Relaxed surfaces of CaHoGaO4 (Pnma)

Miller indices refer to the conventional cell with roughly a = 11.3 Å, b = 6.5 Å, c = 5.3 Å. A slab's termination, or an adsorbate's site, needn't be the most stable one. Unless it was free, the lattice is the bulk crystal's, which may come from another functional.

A (121) slab (16 Ca, 16 Ga, 16 Ho and 64 O atoms), relaxed in r2SCAN:
112
Lattice="12.4071 0 0 4.4875 11.641 0 0 0 26.0909" pbc="T T F"
O 4.578 8.782 7.744
O 7.972 4.878 8.051
O 4.257 5.869 8.329
O 10.617 6.966 8.339
O 8.49 1.377 8.538
O 2.665 2.043 8.537
Ho 3.937 3.798 8.725
Ca 10.695 0.887 8.831
O 5.6 2.577 8.787
Ca 6.455 6.364 8.807
Ca 4.448 0.635 8.898
Ga 9.349 5.758 8.855
Ga 3.822 7.569 8.883
O 12.022 2.782 9.006
Ca 12.651 6.664 9.019
Ga 12.463 11.383 9.021
Ho 5.771 9.809 9.11
O 13.961 10.459 9.293
O 10.777 10.896 9.343
O 0.382 0.058 9.423
Ga 1.11 1.818 9.433
Ho 7.593 3.177 9.438
O 7.951 10.16 9.384
Ho 9.886 8.738 9.693
O 8.381 7.17 9.788
O 14.654 7.465 9.826
O 9.597 4.462 10.248
O 5.247 8.005 10.196
O 6.52 4.885 10.572
O 11.868 8.237 10.555
O 3.552 4.063 10.795
O 12.508 5.466 10.937
Ho 11.446 3.503 11.001
O 10.525 1.384 11.103
Ho 13.881 9.211 11.106
O 4.027 0.706 11.23
Ga 7.912 10.594 11.246
O 1.111 2.113 11.309
O 7.524 2.024 11.528
Ca 2.286 5.855 11.647
Ca 8.351 5.892 11.635
Ca 6.177 0.068 11.715
Ca 12.326 0.129 11.735
Ga 5.112 4.691 11.659
O 9.413 9.647 11.804
Ga 11.875 6.939 11.921
Ga 9.028 1.052 12.05
O 6.274 10.322 11.986
O 12.831 10.946 12.058
O 15.796 9.567 12.197
Ho 3.049 2.429 12.313
Ho 5.314 8.212 12.377
O 4.443 6.214 12.487
O 10.272 6.734 12.724
O 13.424 7.511 12.779
O 5.082 3.433 13.028
O 7.325 7.546 13.063
O 11.39 3.468 13.312
O 2.135 4.245 13.367
O 7.964 4.766 13.604
Ho 7.093 2.768 13.714
Ho 9.358 8.55 13.778
O 9.018 1.412 13.894
O 11.983 0.033 14.033
Ga 15.786 9.928 14.041
O 6.133 0.657 14.104
Ga 12.939 4.04 14.17
O 2.994 1.333 14.287
Ca 10.121 5.125 14.444
Ga 7.295 6.288 14.432
Ca 6.23 10.911 14.376
Ca 12.488 10.85 14.356
Ca 4.056 5.088 14.456
O 4.883 8.955 14.563
Ga 4.495 0.385 14.845
O 11.296 8.866 14.782
O 8.38 10.273 14.861
Ho 10.933 1.768 14.985
O 14.289 9.596 14.988
Ho 13.368 7.476 15.089
O 12.307 5.513 15.154
O 8.855 6.916 15.296
O 12.946 2.742 15.536
O 5.887 6.095 15.519
O 2.81 6.518 15.843
O 7.16 2.974 15.895
O 10.16 3.515 16.265
O 4.026 3.809 16.303
Ho 2.521 2.241 16.398
O 1.63 0.083 16.748
O 4.456 0.82 16.707
Ho 4.814 7.802 16.653
Ga 11.297 9.161 16.658
O 12.025 10.921 16.668
O 10.853 0.521 16.798
Ho 6.636 1.171 16.981
Ca 12.163 4.315 17.072
O 12.792 8.198 17.085
Ga 4.431 11.237 17.07
Ga 8.585 3.411 17.208
Ga 3.058 5.222 17.236
Ca 7.959 10.345 17.193
Ca 5.952 4.615 17.284
O 6.807 8.403 17.304
Ca 14.119 10.093 17.26
Ho 8.47 7.181 17.366
O 9.742 8.937 17.554
O 3.917 9.602 17.553
O 1.79 4.013 17.752
O 8.15 5.11 17.762
O 4.435 6.101 18.04
O 7.829 2.197 18.347

A (121) slab (16 Ca, 16 Ga, 16 Ho and 64 O atoms), relaxed in r2SCAN with the first 47 atoms held:
112
Lattice="12.4071 0 0 4.4875 11.641 0 0 0 25.825" pbc="T T F"
O 4.548 6.043 11.034
Ho 3.619 4.042 11.135
Ho 5.884 9.866 11.122
O 2.658 1.963 11.236
O 8.508 1.371 11.316
O 5.595 2.763 11.288
Ga 12.338 11.266 11.306
O 12.015 2.68 11.628
Ga 9.572 5.368 11.62
Ca 4.487 0.662 11.727
Ca 10.691 0.662 11.727
Ca 6.731 6.482 11.727
Ca 12.935 6.482 11.727
Ga 3.89 7.596 11.834
O 13.854 10.284 11.826
Ga 1.125 1.698 12.148
O 4.954 11.593 12.138
O 7.867 10.201 12.166
O 10.804 11.001 12.218
Ho 7.579 3.098 12.332
Ho 9.843 8.922 12.319
O 8.914 6.921 12.42
O 5.407 8.225 12.749
O 14.764 7.409 12.765
O 9.555 4.161 13.06
O 11.827 8.142 13.089
O 3.568 4.077 13.4
O 6.618 4.894 13.384
O 12.468 5.382 13.729
Ho 11.539 3.381 13.83
Ho 13.803 9.204 13.817
O 10.578 1.302 13.931
O 4.021 0.71 14.011
O 1.108 2.102 13.983
Ga 7.85 10.604 14.002
O 7.528 2.018 14.323
Ga 5.085 4.707 14.315
Ca 0 0 14.422
Ca 6.204 0 14.422
Ca 2.244 5.821 14.422
Ca 8.447 5.821 14.422
Ga 11.81 6.934 14.529
O 9.367 9.623 14.521
Ga 9.044 1.037 14.843
O 12.874 10.931 14.833
O 15.787 9.539 14.861
O 6.317 10.339 14.913
O 8.867 9.461 7.712
O 12.51 5.507 8.169
O 6.136 5.303 8.406
O 15.157 7.543 8.442
O 7.139 2.507 8.542
O 8.885 6.577 8.544
O 12.925 2.04 8.6
Ho 8.117 4.568 8.684
Ho 10.247 10.529 8.843
Ca 2.718 1.499 8.904
O 9.983 3.333 8.871
Ca 4.89 7.021 8.92
Ca 11.02 7.012 8.942
Ga 12.418 0.387 9.001
Ca 8.953 1.363 8.961
Ga 13.924 6.322 8.982
Ga 8.293 8.257 8.953
O 4.007 3.341 9.064
O 5.987 11.119 9.322
Ga 5.574 2.474 9.391
O 15.237 11.549 9.383
O 4.841 0.671 9.456
Ho 11.985 3.833 9.479
O 12.393 10.815 9.461
Ho 14.368 9.359 9.678
O 12.944 7.765 9.92
O 6.757 8.138 9.951
O 9.835 8.867 10.153
O 14.142 5.044 10.395
O 3.888 8.958 10.603
O 11.092 5.559 10.724
O 8.016 4.705 10.86
Ho 3.055 2.432 14.931
Ho 5.383 8.213 14.984
O 4.423 6.195 15.243
O 13.366 7.541 15.425
O 10.376 6.749 15.589
O 5.049 3.404 15.667
O 7.273 7.267 15.839
O 11.658 3.424 16.264
O 2.277 4.267 16.257
O 8.5 4.532 16.321
Ho 7.033 2.933 16.398
Ho 9.283 8.515 16.58
O 9.024 1.437 16.734
Ga 15.775 9.79 16.718
O 6.145 0.796 16.834
O 16.444 11.634 16.804
O 2.928 1.261 16.861
Ga 4.434 0.348 17.114
Ga 13.131 4.227 17.113
Ca 4.278 5.02 17.139
O 4.897 8.903 17.115
Ca 12.411 10.968 17.141
Ga 7.499 5.979 17.228
Ca 6.245 10.734 17.172
Ho 11.005 1.721 17.319
Ca 10.33 5.37 17.328
O 11.301 9.043 17.321
Ho 12.953 7.842 17.457
O 8.438 10.321 17.526
O 14.213 9.604 17.635
O 6.303 4.735 17.809
O 12.561 5.722 17.94
O 8.871 6.851 18.055

A (301) slab (16 Ca, 16 Ga, 16 Ho and 64 O atoms), relaxed in r2SCAN:
112
Lattice="6.5256 0 0 0 19.4513 0 0 0 27.4784" pbc="T T F"
O 4.894 13.791 7.795
O 4.894 17.087 7.796
O 0.068 10.644 8.525
O 3.195 10.644 8.525
Ga 4.894 15.444 8.492
O 3.499 7.44 8.566
O 6.29 7.44 8.566
Ga 4.894 6.352 8.739
Ho 4.894 9.346 8.712
O 1.631 4.696 8.949
O 1.631 1.58 8.954
Ho 4.894 18.797 8.976
Ca 3.337 12.83 9.054
Ca 6.452 12.83 9.054
Ca 0.08 3.192 9.203
Ca 3.183 3.192 9.203
O 4.894 4.708 9.379
O 4.894 1.52 9.522
Ga 1.631 10.354 9.459
Ho 1.631 6.711 9.561
O 3.431 15.222 9.795
O 6.357 15.222 9.795
Ho 1.631 16.483 9.886
Ga 1.631 0.195 10.047
O 0.238 18.354 9.95
O 3.025 18.354 9.95
O 1.631 12.052 10.424
O 1.631 8.907 10.584
O 4.894 12.65 10.71
O 4.894 9.497 10.841
Ga 4.894 1.88 11.377
O 0.176 6.281 11.472
O 3.087 6.281 11.472
O 3.476 3.089 11.564
O 6.312 3.089 11.564
Ho 4.894 14.745 11.576
Ga 4.894 11.143 11.716
Ho 4.894 4.958 11.767
O 1.631 0.483 11.888
O 1.631 16.734 11.994
Ca 0.013 8.573 12.146
Ca 3.25 8.573 12.146
Ca 0.022 18.377 12.349
Ca 3.241 18.377 12.349
O 4.894 0.455 12.5
Ga 1.631 6.037 12.635
Ho 1.631 12.161 12.598
O 4.894 16.728 12.615
Ho 1.631 2.514 12.756
O 0.198 14.082 12.793
O 3.064 14.082 12.793
O 3.466 10.898 12.91
O 6.322 10.898 12.91
Ga 1.631 15.254 13.036
O 1.631 7.671 13.556
O 1.631 4.568 13.693
O 4.894 8.313 13.785
O 4.894 5.21 13.922
Ga 4.894 17.078 14.443
O 0.203 1.983 14.568
O 3.059 1.983 14.568
Ho 4.894 10.367 14.722
O 3.461 18.25 14.685
O 6.327 18.25 14.685
Ga 4.894 6.844 14.844
Ho 4.894 0.719 14.881
O 1.631 15.604 14.863
O 1.631 12.425 14.979
Ca 3.285 13.955 15.13
Ca 6.503 13.955 15.13
Ca 3.275 4.308 15.332
Ca 6.513 4.308 15.332
O 4.894 15.598 15.484
O 4.894 12.397 15.591
Ho 1.631 7.922 15.712
Ga 1.631 1.737 15.763
O 0.213 9.792 15.914
O 3.05 9.792 15.914
Ho 1.631 17.587 15.902
O 3.439 6.6 16.006
O 6.35 6.6 16.006
Ga 1.631 11.001 16.101
O 1.631 3.384 16.638
O 1.631 0.231 16.769
O 4.894 3.974 16.895
O 4.894 0.829 17.055
Ga 4.894 12.685 17.431
O 3.5 13.978 17.528
O 6.288 13.978 17.528
Ho 4.894 15.849 17.592
O 0.169 17.109 17.683
O 3.094 17.109 17.683
Ho 4.894 6.17 17.917
Ga 4.894 2.526 18.019
O 1.631 11.36 17.957
O 1.631 8.173 18.099
Ca 3.343 9.689 18.275
Ca 6.446 9.689 18.275
Ca 0.074 0.05 18.425
Ca 3.189 0.05 18.425
O 4.894 8.184 18.529
O 4.894 11.301 18.524
Ho 1.631 13.535 18.502
Ga 1.631 6.529 18.739
Ho 1.631 3.535 18.766
O 0.236 5.441 18.912
O 3.027 5.441 18.912
O 3.331 2.236 18.953
O 6.458 2.236 18.953
Ga 1.631 16.887 18.986
O 1.631 15.244 19.683
O 1.631 18.541 19.683

A (010) slab (8 Ca, 8 Ga, 8 Ho and 32 O atoms), relaxed in r2SCAN:
56
Lattice="5.2762 0 0 0 11.3054 0 0 0 28.3911" pbc="T T F"
Ca 4.897 0.342 7.876
O 3.864 9.548 7.961
O 4.562 2.787 8.27
Ga 5.101 4.376 9.13
O 4.507 6.153 9.136
O 0.992 10.235 9.169
O 1.621 4.345 9.255
Ho 5.071 8.233 9.344
Ga 2.795 10.147 9.333
O 3.513 0.528 9.529
Ho 2.811 2.617 9.664
Ca 2.676 5.805 10.605
O 3.731 9.276 10.746
O 4.11 3.87 10.814
Ca 5.238 11.233 11.047
O 1.17 7.713 11.08
O 1.388 1.864 11.24
O 1.137 5.08 12.412
Ga 0.31 6.739 12.442
O 3.779 6.81 12.465
Ga 2.321 1.054 12.646
O 4.125 1.148 12.612
Ho 0.03 3.175 12.55
O 1.519 10.677 12.647
Ho 2.618 8.766 12.653
O 1.185 7.536 13.934
O 1.449 1.931 14.046
Ca 2.65 5.572 14.042
Ca 0.012 0.081 14.349
O 4.087 3.721 14.345
O 3.823 9.422 14.457
Ga 4.959 4.599 15.745
O 4.157 6.281 15.744
Ho 5.256 8.192 15.738
Ho 2.668 2.478 15.841
O 1.487 4.505 15.779
O 1.141 10.148 15.926
Ga 2.948 10.219 15.949
O 3.775 0.573 15.979
O 4.026 3.789 17.151
Ca 2.6 5.725 17.344
O 3.808 9.245 17.311
O 1.472 1.783 17.578
O 1.093 7.682 17.645
Ca 0.038 11.153 17.786
Ho 0.173 3.036 18.727
O 0.875 5.125 18.862
Ho 2.433 8.725 19.047
O 4.259 1.308 19.136
Ga 0.157 6.811 19.058
O 3.63 6.723 19.222
Ga 2.463 1.277 19.261
O 1.869 10.805 19.256
O 1.924 2.866 20.122
O 1.226 7.41 20.43
Ca 2.259 5.311 20.515
